Crystal record: In3AlO (Pm-3m)

This crystal was derived from Sc3AlO (Pm-3m; itself a constructed crystal) by replacing Sc by In.

Method
VASP relaxed the cell in PBEsol, with PBE PAW potentials (O, Al, In_d), a 520 eV cutoff, Gaussian smearing of 0.1 eV. That geometry also served for the hybrid HSE06 (VASP). A copy was also relaxed with the machine-learned potential MACE-MPA-0 and r2SCAN (VASP).

Computing times, on virtual CPUs of a shared AMD EPYC server
Method | k-points | One run
PBEsol (VASP) | 9×9×9 | 64 s on 1 CPU
r2SCAN (VASP) | 9×9×9 | 3 min on 1 CPU
mBEEF (VASP) | 9×9×9 | 3.1 min on 1 CPU
HSE06 (VASP) | 8×8×8 | 12 min on 16 CPUs
RPA@r2SCAN (VASP) | n/a | 2.2 h on 16 CPUs
MACE-MPA-0 | n/a | under 1 s on 1 CPU
One run is the wall time to compute the 5-atom cell from scratch, at fixed geometry with those k-points, plus any analysis of its bands, orbitals and charges, which differs between methods. HSE06 (VASP) takes its exact exchange from every second k-point along each axis. The RPA's time for a cell covers about twenty starts of its program, on the primitive cell and several k-meshes, which count as one run.

A machine-learned potential finds that this structure, once disturbed, distorts and gains at least 217 meV per atom. HSE06 tends to make a metal's bands too wide and its moments too large, so a GGA is often nearer to measurement. The density of states is a broadened average over interpolated bands, and can be 20% or more from the value at the Fermi level itself.

Properties
Property | PBEsol | HSE06 | MACE-MPA-0 | r2SCAN
Formation energy (eV/atom) | −0.118 | n/a | −0.238 | −0.114
Volume per atom (Å³) | 20.96 | n/a | 20.74 | 21.21
Bulk modulus (GPa) | n/a | n/a | 32 | n/a
Density of states at E_F (states/eV per atom) | 0.59 | 0.47 | n/a | 0.54
Highest phonon at Γ (cm⁻¹) | n/a | n/a | 218 | 170

It has no band gap in PBEsol, and the states at the Fermi level are mainly O p, In s and In p. It has none in HSE06 either.

Stability
At 0 K, PBEsol finds almost no stiffness against one strain. The RPA's numerical error is about 5 meV per atom in a crystal with a clear gap and 15 in one without, or at times three times that, so it doesn't resolve smaller differences. In RPA@r2SCAN (VASP), at the PBEsol geometry and so with some strain energy, this crystal's formation energy from the elements is −0.130 eV/atom.

Structure
The crystal is cubic (Pm-3m). Its primitive cell in extended XYZ format, in Å:
5
Lattice="-3.3336 1.9247 2.7219 0 -3.8493 2.7219 3.3336 1.9247 2.7219" pbc="T T T"
O 0 0 4.083
Al 0 0 0
In 1.667 -0.962 2.722
In 0 1.925 2.722
In -1.667 -0.962 2.722